Relaxed structures from a DFT study of these cases:
- Cl on S's site with added H near the interface of amorphous HfO2 on monolayer MoS2
- Cl on S's site near the interface of amorphous HfO2 on monolayer MoS2

They can include metastable forms and reference structures, such as a clean host or a free molecule. Learned potentials proposed many of the starting structures, and made any amorphous part.

A periodic cell (H9Hf46Mo16O96S32, charge +1), relaxed in r2SCAN+rVV10:
199
Lattice="12.6898 0 0 0 10.9897 0 0 0 19.6023" pbc="T T T"
S 1.354 1.607 1.504
S 4.514 1.615 1.508
S 7.686 1.606 1.492
S 10.878 1.615 1.52
S 2.936 4.349 1.538
S 6.104 4.335 1.512
S 9.296 4.319 1.518
S 12.461 4.331 1.513
S 1.359 7.085 1.494
S 4.503 7.11 1.528
S 7.685 7.078 1.477
S 10.876 7.064 1.464
S 2.948 9.858 1.491
S 6.1 9.864 1.509
S 9.292 9.874 1.47
S 12.479 9.85 1.455
Mo 9.276 0.692 3.049
Mo 9.278 6.174 3.036
Mo 1.357 8.923 3.034
Mo 7.696 8.921 3.018
Mo 10.887 8.916 2.995
Mo 2.932 0.695 3.063
Mo 6.106 0.696 3.063
Mo 12.458 0.67 3.051
Mo 1.35 3.428 3.085
Mo 4.527 3.434 3.081
Mo 7.695 3.43 3.062
Mo 10.878 3.432 3.092
Mo 2.936 6.183 3.08
Mo 6.109 6.181 3.054
Mo 12.461 6.174 3.051
Mo 4.525 8.94 3.064
S 9.296 9.808 4.534
S 1.326 1.582 4.607
S 4.521 1.599 4.63
S 7.691 1.601 4.622
S 10.857 1.572 4.638
S 2.947 4.35 4.649
S 6.119 4.361 4.621
S 9.275 4.361 4.625
S 12.46 4.363 4.64
S 1.349 7.104 4.617
S 4.535 7.104 4.623
S 7.701 7.105 4.593
S 10.856 7.103 4.569
S 6.137 9.843 4.606
S 12.457 9.809 4.569
S 2.924 9.851 4.61
H 4.724 9.07 6.622
H 8.931 10.108 6.699
H 11.291 7.262 6.992
O 2.463 1.87 7.152
H 9.069 3.329 7.154
H 6.347 5.368 7.417
O 12.164 7.354 7.396
O 11.999 10.62 7.381
O 9.205 10.724 7.386
O 4.482 9.448 7.476
Hf 10.772 1.141 7.594
O 12.171 2.469 7.597
O 6.67 6.271 7.573
O 3.636 6.623 7.596
O 5.331 3.794 7.729
O 1.629 4.612 7.66
O 9.014 2.742 7.928
O 1.951 9.567 7.882
Hf 3.107 0.287 8.074
O 5.136 0.944 8.116
Hf 3.644 4.741 8.21
O 11.04 4.879 8.371
Hf 12.654 9.136 8.432
Hf 1.224 2.711 8.455
O 7.481 8.973 8.485
Hf 0.117 5.68 8.582
Hf 6.554 2.514 8.658
Hf 3.254 8.111 8.792
Hf 5.904 10.196 8.948
O 1.316 7.367 9.109
O 7.432 0.63 9.248
Hf 7.168 7.052 9.268
O 1.572 0.93 9.443
O 9.074 6.342 9.403
O 10.688 8.788 9.384
Hf 9.064 10.014 9.412
O 10.459 0.662 9.475
O 3.091 3.173 9.533
O 7.446 4.263 9.53
Hf 9.576 4.333 9.602
O 5.252 7.943 9.661
O 3.836 10.292 9.755
O 0.731 4.134 10.058
O 3.587 5.573 10.077
O 12.129 6.434 10.404
O 0.487 9.586 10.359
O 5.886 2.451 10.519
O 11.113 3.14 10.597
O 8.435 8.48 10.815
Hf 10.169 7.288 10.924
O 3.031 8.07 10.938
O 6.1 10.306 10.935
O 8.513 2.603 11.053
O 6.557 6.149 11.084
Hf 0.867 7.745 11.213
Hf 1.04 0.396 11.306
Hf 10.242 1.534 11.343
Hf 2.72 3.994 11.331
O 8.844 10.894 11.315
O 10.193 5.274 11.398
Hf 4.62 6.693 11.414
Hf 7.058 1.029 11.505
Hf 6.805 4.108 11.538
Hf 12.122 4.632 11.677
Hf 4.175 9.925 11.728
O 1.43 5.56 11.958
O 1.72 2.233 12.056
O 4.788 4.446 12.146
O 11.611 8.174 12.102
O 11.97 0.672 12.213
O 2.225 10.287 12.395
O 5.291 8.43 12.492
Hf 8.188 9.268 12.737
O 4.711 0.499 12.824
O 8.144 4.649 13.036
O 9.227 7.365 12.976
O 6.755 2.467 13.053
O 1.443 7.923 13.077
O 9.774 1.677 13.322
O 3.697 6.534 13.28
O 7.262 10.934 13.318
O 12.267 3.538 13.372
O 9.91 9.775 13.502
O 2.709 4.013 13.588
O 12.147 6.117 13.661
Hf 1.725 6.072 14.028
Hf 11.011 7.928 14.045
Hf 1.286 2.575 14.135
Hf 11.096 0.309 14.181
O 5.98 5.928 14.202
Hf 8.479 2.999 14.296
Hf 5.83 0.854 14.43
Hf 4.557 4.472 14.415
Hf 8.025 6.264 14.391
Hf 5.022 7.743 14.391
O 7.167 8.299 14.416
Hf 1.595 9.453 14.388
O 12.231 9.57 14.524
O 1.686 0.528 14.619
O 3.532 9.079 14.845
O 4.692 2.474 15.063
O 9.967 6.176 15.136
Hf 11.517 4.765 15.2
O 12.405 1.713 15.344
O 0.887 4.534 15.318
O 1.338 7.524 15.406
O 7.442 1.786 15.539
O 10.145 3.25 15.473
O 7.802 4.52 15.519
O 3.332 5.702 15.534
O 5.66 10.252 15.644
O 10.111 0.518 15.839
O 9.907 8.715 15.896
O 2.219 2.578 16.089
O 11.959 6.521 16.439
O 5.206 7.756 16.406
O 7.817 6.919 16.484
O 5.255 4.457 16.578
Hf 7.056 8.881 16.605
O 1.603 9.666 16.627
Hf 1.236 0.706 16.703
Hf 3.856 9.496 16.864
Hf 11.184 2.068 17.046
Hf 4.202 2.453 17.064
Hf 10.139 7.106 17.115
O 11.798 4.062 17.171
O 8.034 10.514 17.188
O 3.304 0.515 17.27
Hf 1.191 3.966 17.292
Hf 7.163 5.051 17.328
Hf 0.787 7.711 17.273
O 12.033 0.101 17.404
Hf 10.217 10.17 17.398
Hf 7.704 1.543 17.5
Hf 3.756 5.956 17.472
O 3.014 7.896 17.81
O 5.756 1.547 17.895
O 1.585 5.898 17.88
O 0.515 2.188 18.004
O 11.576 8.451 17.955
O 3.212 3.959 18.056
O 5.61 9.439 18.143
O 9.711 1.262 18.209
O 7.787 3.422 18.151
O 9.137 5.642 18.216
O 8.917 8.493 18.271
O 5.627 6.046 18.524
H 5.802 10.314 18.515
H 9.518 4.858 18.628
H 5.789 6.852 19.03
H 8.767 8.27 19.195

A periodic cell (H9Hf46Mo16O96S32, charge +1), relaxed in r2SCAN+rVV10:
199
Lattice="12.6898 0 0 0 10.9897 0 0 0 19.6023" pbc="T T T"
S 1.375 1.447 1.531
S 7.704 1.448 1.498
S 4.53 1.453 1.53
S 10.905 1.455 1.533
S 6.118 4.19 1.513
S 9.318 4.172 1.515
S 12.49 4.178 1.522
S 1.384 6.935 1.512
S 7.704 6.938 1.489
S 10.9 6.922 1.475
S 4.519 6.958 1.547
S 2.971 9.701 1.516
S 6.12 9.703 1.534
S 9.312 9.716 1.499
S 12.502 9.698 1.482
S 2.951 4.192 1.554
Mo 9.3 6.024 3.038
Mo 7.715 8.77 3.048
Mo 10.91 8.764 3.02
Mo 2.95 0.531 3.091
Mo 6.13 0.537 3.081
Mo 9.295 0.54 3.061
Mo 12.48 0.516 3.079
Mo 1.371 3.272 3.105
Mo 4.546 3.283 3.091
Mo 7.715 3.279 3.058
Mo 10.899 3.282 3.092
Mo 2.957 6.027 3.098
Mo 6.13 6.029 3.065
Mo 12.482 6.022 3.061
Mo 1.382 8.768 3.059
Mo 4.546 8.783 3.09
S 1.351 1.426 4.642
S 4.542 1.448 4.637
S 10.868 1.431 4.641
S 7.715 1.457 4.627
S 6.145 4.206 4.626
S 9.295 4.209 4.623
S 12.475 4.213 4.645
S 1.367 6.945 4.636
S 4.559 6.945 4.64
S 7.726 6.947 4.604
S 10.874 6.942 4.58
S 2.951 9.683 4.641
S 6.149 9.689 4.641
S 9.319 9.661 4.564
S 12.482 9.654 4.594
S 2.97 4.196 4.665
H 9.001 10.153 6.685
H 5.055 1.29 7.013
H 11.181 7.263 7.035
H 9.102 3.427 7.177
O 2.53 1.906 7.302
O 11.891 10.603 7.302
O 12.111 2.545 7.352
H 6.323 5.438 7.35
O 12.065 7.404 7.397
O 9.144 10.808 7.378
O 6.746 6.295 7.519
Hf 10.764 1.167 7.565
O 1.63 4.707 7.625
O 3.678 6.56 7.603
O 5.676 1.065 7.722
O 5.383 3.809 7.818
O 1.775 9.569 7.85
O 8.986 2.834 7.941
O 4.212 9.872 7.94
Hf 2.707 0.272 8.344
Hf 3.647 4.678 8.292
O 11.018 4.933 8.346
Hf 1.076 2.843 8.372
Hf 12.522 9.164 8.432
O 7.566 8.944 8.477
Hf 0.111 5.752 8.583
Hf 3.245 8.125 8.626
Hf 6.799 2.673 8.66
Hf 6.008 10.173 8.768
O 1.313 7.407 9.075
O 7.483 0.648 9.284
O 0.933 1.034 9.283
Hf 7.214 6.975 9.266
O 9.153 6.446 9.425
O 10.672 8.834 9.432
Hf 9.074 10.062 9.429
O 10.459 0.701 9.459
O 5.299 8.03 9.524
O 2.96 3.195 9.596
Hf 9.634 4.415 9.644
O 7.496 4.487 9.554
O 0.571 4.207 9.925
O 3.719 5.54 10.152
O 3.093 0.172 10.301
O 0.457 9.64 10.336
O 5.951 2.54 10.441
O 12.164 6.524 10.435
O 11.104 3.186 10.623
O 3.057 8.274 10.743
O 5.706 10.58 10.675
O 8.515 2.643 10.935
O 8.422 8.531 10.863
Hf 10.201 7.345 10.982
O 6.499 6.213 11.117
Hf 1.103 0.494 11.228
Hf 0.88 7.876 11.186
Hf 10.269 1.562 11.332
Hf 4.623 6.968 11.304
O 8.841 10.93 11.332
Hf 7.037 1.035 11.405
O 10.248 5.336 11.421
Hf 2.923 3.991 11.455
Hf 6.825 4.145 11.568
Hf 12.189 4.665 11.674
Hf 4.007 10.186 11.832
O 1.502 5.451 11.951
O 1.758 2.284 12.085
O 11.649 8.247 12.141
O 12.004 0.728 12.2
O 4.872 4.225 12.279
O 5.219 8.616 12.469
O 2.054 10.244 12.49
Hf 8.252 9.292 12.776
O 4.559 0.649 12.973
O 6.859 2.423 13.008
O 8.181 4.667 13.028
O 9.28 7.389 13.002
O 1.519 7.884 13.041
O 3.759 6.543 13.134
O 7.089 10.854 13.156
O 9.788 1.696 13.302
O 12.301 3.562 13.382
O 9.95 9.825 13.53
O 12.194 6.135 13.642
O 2.767 4.023 13.675
Hf 1.785 6.072 14.001
Hf 11.061 7.934 14.083
Hf 11.162 0.352 14.16
Hf 1.32 2.586 14.155
O 6.014 5.956 14.19
Hf 8.524 3.015 14.294
Hf 5.027 7.761 14.332
Hf 5.881 0.884 14.439
Hf 8.049 6.283 14.396
O 7.18 8.314 14.392
Hf 1.597 9.449 14.395
Hf 4.633 4.471 14.45
O 12.247 9.589 14.564
O 1.707 0.537 14.669
O 3.554 9.105 14.832
O 4.769 2.494 15.121
O 9.99 6.159 15.135
Hf 11.561 4.774 15.181
O 0.933 4.561 15.33
O 12.437 1.751 15.356
O 1.363 7.532 15.383
O 7.503 1.776 15.523
O 10.177 3.264 15.468
O 7.796 4.525 15.508
O 3.426 5.826 15.473
O 5.701 10.301 15.654
O 10.163 0.536 15.824
O 9.915 8.709 15.883
O 2.253 2.59 16.114
O 11.98 6.571 16.384
O 5.24 7.8 16.357
O 7.845 6.926 16.469
O 5.278 4.498 16.591
Hf 7.08 8.891 16.593
O 1.633 9.672 16.646
Hf 1.269 0.716 16.725
Hf 3.892 9.512 16.849
Hf 11.214 2.088 17.051
Hf 4.226 2.457 17.094
Hf 10.161 7.108 17.111
O 11.822 4.095 17.165
O 8.069 10.528 17.162
O 3.334 0.527 17.297
Hf 1.217 3.984 17.301
Hf 7.192 5.068 17.33
Hf 0.814 7.733 17.252
O 12.061 0.117 17.413
Hf 3.794 5.99 17.447
Hf 10.247 10.182 17.372
Hf 7.738 1.55 17.501
O 1.612 5.927 17.849
O 3.061 7.914 17.8
O 5.795 1.568 17.912
O 11.592 8.457 17.943
O 0.53 2.212 18.017
O 3.242 3.999 18.048
O 7.825 3.433 18.135
O 5.647 9.434 18.137
O 9.737 1.269 18.204
O 9.157 5.657 18.226
O 8.929 8.503 18.248
O 5.664 6.095 18.505
H 5.842 10.298 18.533
H 9.532 4.871 18.64
H 5.824 6.898 19.016
H 8.79 8.314 19.182

A periodic cell (H9Hf46Mo16O96S32, charge +1), relaxed in r2SCAN+rVV10:
199
Lattice="12.6898 0 0 0 10.9897 0 0 0 19.6023" pbc="T T T"
S 1.392 1.421 1.533
S 4.54 1.429 1.54
S 7.712 1.423 1.498
S 10.916 1.429 1.528
S 9.328 4.149 1.509
S 6.125 4.166 1.517
S 12.506 4.153 1.52
S 1.399 6.91 1.515
S 7.713 6.914 1.49
S 10.914 6.897 1.472
S 2.984 9.678 1.524
S 6.13 9.677 1.537
S 9.323 9.689 1.498
S 12.518 9.672 1.481
S 2.966 4.166 1.56
S 4.53 6.934 1.554
Mo 9.312 6 3.035
Mo 7.726 8.745 3.049
Mo 10.923 8.739 3.018
Mo 2.962 0.506 3.102
Mo 6.142 0.511 3.084
Mo 9.306 0.515 3.057
Mo 12.492 0.491 3.075
Mo 1.383 3.246 3.108
Mo 4.559 3.258 3.101
Mo 7.726 3.256 3.057
Mo 10.911 3.259 3.085
Mo 2.969 6.001 3.104
Mo 6.142 6.005 3.069
Mo 12.495 5.997 3.06
Mo 1.394 8.743 3.062
Mo 4.557 8.758 3.098
S 1.357 1.4 4.644
S 7.728 1.434 4.627
S 10.879 1.409 4.632
S 6.161 4.182 4.629
S 9.309 4.185 4.618
S 12.484 4.188 4.643
S 1.376 6.92 4.639
S 4.572 6.919 4.647
S 7.74 6.922 4.605
S 10.886 6.917 4.577
S 9.333 9.636 4.56
S 12.492 9.63 4.594
S 2.96 9.655 4.649
S 6.163 9.663 4.645
S 4.559 1.421 4.652
S 2.98 4.171 4.671
H 8.99 10.132 6.665
H 11.196 7.338 7.01
H 4.964 1.337 7.115
H 9.033 3.435 7.16
O 2.493 1.963 7.253
O 11.882 10.63 7.282
O 12.073 2.558 7.35
H 6.292 5.444 7.355
O 12.077 7.451 7.389
O 9.123 10.798 7.351
Hf 10.732 1.174 7.531
O 6.709 6.304 7.526
O 1.603 4.728 7.618
O 3.649 6.577 7.601
O 5.364 3.83 7.78
O 8.934 2.847 7.931
O 1.822 9.675 7.917
O 4.239 9.796 7.86
O 5.209 1.118 8.031
Hf 2.874 0.373 8.336
Hf 3.616 4.691 8.266
O 11.006 4.951 8.341
Hf 1.048 2.843 8.353
Hf 12.566 9.216 8.422
O 7.542 8.948 8.466
Hf 0.095 5.778 8.572
Hf 3.228 8.149 8.628
Hf 6.733 2.693 8.686
Hf 5.962 10.133 8.816
O 1.286 7.453 9.057
O 7.412 0.666 9.21
O 1 1.055 9.276
Hf 7.194 6.989 9.264
O 10.43 0.715 9.428
O 9.124 6.443 9.411
O 10.667 8.853 9.413
Hf 9.063 10.062 9.397
O 5.287 8.06 9.547
O 2.958 3.196 9.577
Hf 9.613 4.415 9.625
O 7.459 4.478 9.555
O 0.568 4.224 9.919
O 3.698 5.55 10.133
O 3.131 0.166 10.31
O 0.435 9.664 10.348
O 12.157 6.534 10.429
O 5.919 2.558 10.472
O 11.088 3.193 10.602
O 5.728 10.565 10.722
O 3.041 8.271 10.753
O 8.411 8.536 10.843
O 8.497 2.642 10.919
Hf 10.188 7.356 10.958
O 6.484 6.225 11.112
Hf 1.113 0.502 11.208
Hf 0.863 7.893 11.181
Hf 10.261 1.564 11.308
Hf 4.598 6.958 11.312
O 8.813 10.94 11.29
Hf 7.031 1.054 11.406
Hf 2.899 3.998 11.435
O 10.233 5.344 11.398
Hf 6.807 4.164 11.577
Hf 12.176 4.674 11.656
O 1.489 5.463 11.945
Hf 4.004 10.181 11.857
O 1.756 2.294 12.077
O 11.628 8.255 12.126
O 12 0.745 12.176
O 4.85 4.262 12.268
O 5.219 8.607 12.472
O 2.047 10.252 12.489
Hf 8.23 9.299 12.759
O 4.551 0.651 12.989
O 6.842 2.441 13.009
O 8.178 4.677 13.023
O 9.262 7.399 12.987
O 1.496 7.895 13.038
O 3.739 6.559 13.142
O 7.101 10.881 13.163
O 9.773 1.705 13.278
O 12.294 3.575 13.369
O 9.932 9.84 13.502
O 12.18 6.149 13.639
O 2.755 4.034 13.666
Hf 1.768 6.08 13.995
Hf 11.151 0.365 14.137
Hf 1.311 2.595 14.144
Hf 11.042 7.947 14.064
O 6.004 5.961 14.182
Hf 8.518 3.025 14.287
Hf 5.018 7.765 14.335
Hf 5.877 0.894 14.444
Hf 4.615 4.481 14.447
Hf 8.039 6.294 14.391
O 7.171 8.324 14.387
Hf 1.582 9.458 14.391
O 12.231 9.602 14.543
O 1.7 0.546 14.664
O 3.542 9.112 14.824
O 4.762 2.506 15.118
O 9.982 6.173 15.125
Hf 11.552 4.785 15.173
O 12.428 1.76 15.342
O 0.921 4.569 15.323
O 1.346 7.54 15.38
O 7.498 1.792 15.523
O 10.17 3.273 15.454
O 7.791 4.536 15.502
O 3.412 5.831 15.474
O 5.689 10.305 15.65
O 10.157 0.545 15.805
O 9.909 8.719 15.866
O 2.245 2.601 16.106
O 11.97 6.566 16.395
O 5.229 7.807 16.358
O 7.835 6.936 16.463
O 5.269 4.509 16.588
Hf 7.069 8.901 16.59
O 1.622 9.681 16.639
Hf 1.261 0.725 16.715
Hf 3.88 9.521 16.843
Hf 11.207 2.095 17.037
Hf 4.215 2.467 17.091
Hf 10.151 7.119 17.102
O 8.061 10.54 17.148
O 11.813 4.097 17.156
Hf 0.803 7.739 17.249
O 3.325 0.536 17.291
Hf 1.206 3.992 17.294
Hf 7.184 5.077 17.324
O 12.052 0.127 17.399
Hf 3.784 5.997 17.446
Hf 10.238 10.192 17.354
Hf 7.729 1.561 17.499
O 1.604 5.934 17.847
O 3.048 7.923 17.796
O 5.784 1.575 17.908
O 11.579 8.471 17.932
O 0.523 2.219 18.008
O 3.232 4.007 18.046
O 7.815 3.443 18.133
O 5.635 9.451 18.133
O 9.729 1.278 18.19
O 9.151 5.667 18.218
O 8.915 8.515 18.235
O 5.657 6.101 18.503
H 5.825 10.319 18.521
H 9.529 4.882 18.633
H 5.818 6.902 19.017
H 8.783 8.336 19.171

A periodic cell (H9Hf46Mo16O96S32, net moment 1 μB), relaxed in r2SCAN+rVV10:
199
Lattice="12.6898 0 0 0 10.9897 0 0 0 19.6023" pbc="T T T"
S 1.363 1.618 1.516
S 4.524 1.627 1.518
S 7.695 1.613 1.502
S 10.889 1.623 1.538
S 6.116 4.342 1.525
S 9.31 4.323 1.532
S 12.472 4.336 1.525
S 2.947 4.358 1.548
S 1.37 7.095 1.501
S 4.514 7.123 1.536
S 7.698 7.085 1.484
S 10.887 7.068 1.475
S 2.959 9.871 1.5
S 6.111 9.878 1.519
S 9.305 9.88 1.48
S 12.493 9.859 1.463
Mo 9.288 6.177 3.043
Mo 1.368 8.932 3.039
Mo 7.7 8.926 3.022
Mo 10.905 8.92 2.999
Mo 2.942 0.709 3.069
Mo 6.113 0.707 3.071
Mo 9.281 0.701 3.058
Mo 12.47 0.673 3.059
Mo 1.362 3.437 3.093
Mo 4.534 3.444 3.089
Mo 7.705 3.437 3.07
Mo 10.886 3.441 3.104
Mo 2.947 6.192 3.084
Mo 6.119 6.189 3.059
Mo 12.473 6.18 3.057
Mo 4.536 8.953 3.068
S 9.308 9.81 4.531
S 1.337 1.591 4.608
S 4.531 1.61 4.633
S 7.699 1.609 4.628
S 6.13 4.371 4.624
S 9.284 4.368 4.632
S 12.473 4.373 4.645
S 1.363 7.113 4.617
S 4.547 7.115 4.621
S 7.711 7.112 4.593
S 10.868 7.109 4.569
S 12.471 9.813 4.571
S 2.935 9.864 4.612
S 6.147 9.853 4.609
S 10.865 1.576 4.65
S 2.96 4.363 4.654
H 4.716 9.095 6.612
H 8.956 10.116 6.67
H 11.385 7.274 6.862
H 9.039 3.327 7.143
O 2.467 1.88 7.17
H 6.341 5.373 7.396
O 12.193 7.358 7.39
O 12.003 10.631 7.397
O 9.206 10.713 7.385
O 4.481 9.447 7.48
Hf 10.768 1.146 7.566
O 12.162 2.475 7.634
O 6.652 6.272 7.589
O 3.634 6.621 7.61
O 5.328 3.791 7.741
O 1.624 4.612 7.675
O 8.993 2.752 7.928
O 1.95 9.566 7.892
Hf 3.111 0.286 8.065
O 5.136 0.946 8.12
Hf 3.64 4.739 8.208
O 11.037 4.881 8.38
Hf 12.655 9.138 8.43
Hf 1.224 2.71 8.469
O 7.475 8.971 8.492
Hf 0.113 5.685 8.578
Hf 6.56 2.517 8.652
Hf 3.252 8.111 8.795
Hf 5.902 10.197 8.948
O 1.317 7.364 9.123
O 7.43 0.628 9.248
Hf 7.162 7.051 9.272
O 1.577 0.927 9.45
O 9.069 6.342 9.407
O 10.689 8.79 9.389
Hf 9.064 10.017 9.402
O 10.439 0.676 9.459
O 3.092 3.176 9.546
O 7.441 4.27 9.537
Hf 9.571 4.334 9.602
O 5.248 7.946 9.67
O 3.834 10.295 9.755
O 0.733 4.136 10.074
O 3.584 5.574 10.083
O 12.124 6.436 10.404
O 0.484 9.586 10.362
O 5.89 2.449 10.518
O 11.11 3.145 10.601
O 8.433 8.481 10.818
Hf 10.166 7.291 10.923
O 3.029 8.073 10.945
O 6.097 10.31 10.936
O 8.513 2.604 11.047
O 6.554 6.151 11.093
Hf 0.863 7.745 11.216
Hf 1.041 0.395 11.308
Hf 10.241 1.532 11.331
Hf 2.711 3.999 11.334
O 8.844 10.892 11.313
O 10.189 5.277 11.4
Hf 4.617 6.693 11.418
Hf 7.062 1.03 11.502
Hf 6.8 4.108 11.54
Hf 12.116 4.637 11.68
Hf 4.173 9.925 11.727
O 1.423 5.569 11.966
O 1.72 2.232 12.062
O 11.607 8.172 12.106
O 11.966 0.673 12.205
O 4.785 4.446 12.151
O 2.224 10.286 12.398
O 5.29 8.433 12.496
Hf 8.183 9.267 12.737
O 4.702 0.492 12.833
O 8.14 4.647 13.036
O 9.223 7.365 12.979
O 6.755 2.463 13.051
O 1.44 7.926 13.082
O 9.769 1.679 13.314
O 3.694 6.537 13.283
O 7.257 10.933 13.317
O 12.266 3.543 13.373
O 9.905 9.776 13.5
O 2.702 4.018 13.592
O 12.143 6.121 13.67
Hf 1.72 6.076 14.035
Hf 11.003 7.93 14.05
Hf 1.282 2.577 14.137
Hf 11.09 0.313 14.177
O 5.976 5.932 14.201
Hf 8.475 2.997 14.298
Hf 5.827 0.85 14.433
Hf 4.552 4.478 14.422
Hf 8.021 6.263 14.394
Hf 5.02 7.748 14.395
O 7.164 8.298 14.419
Hf 1.589 9.454 14.394
O 12.226 9.575 14.518
O 1.681 0.529 14.618
O 3.523 9.074 14.852
O 4.687 2.473 15.057
O 9.964 6.176 15.14
Hf 11.512 4.766 15.208
O 12.399 1.714 15.34
O 0.882 4.536 15.323
O 1.318 7.527 15.412
O 7.439 1.783 15.541
O 10.142 3.249 15.469
O 7.795 4.519 15.516
O 3.325 5.71 15.537
O 5.653 10.244 15.64
O 10.107 0.515 15.833
O 9.909 8.71 15.893
O 2.212 2.579 16.087
O 5.2 7.753 16.409
O 11.953 6.511 16.458
O 7.815 6.915 16.483
O 5.25 4.458 16.564
Hf 7.048 8.872 16.62
O 1.596 9.667 16.63
Hf 1.23 0.707 16.703
Hf 3.852 9.497 16.87
Hf 11.178 2.065 17.047
Hf 4.196 2.456 17.061
Hf 10.133 7.107 17.124
O 11.793 4.056 17.171
O 8.029 10.512 17.172
O 3.299 0.515 17.261
Hf 1.186 3.965 17.299
Hf 7.163 5.047 17.333
Hf 0.78 7.711 17.285
O 12.028 0.1 17.395
Hf 10.211 10.17 17.401
Hf 7.695 1.536 17.508
Hf 3.751 5.958 17.479
O 3.003 7.896 17.804
O 5.747 1.551 17.883
O 1.581 5.898 17.878
O 0.509 2.184 17.999
O 3.206 3.96 18.048
O 11.567 8.457 17.951
O 7.792 3.415 18.137
O 5.602 9.43 18.143
O 9.707 1.251 18.201
O 9.126 5.642 18.214
O 8.904 8.497 18.265
O 5.62 6.016 18.517
H 5.794 10.278 18.571
H 9.497 4.891 18.694
H 5.77 6.714 19.168
H 8.755 8.302 19.197
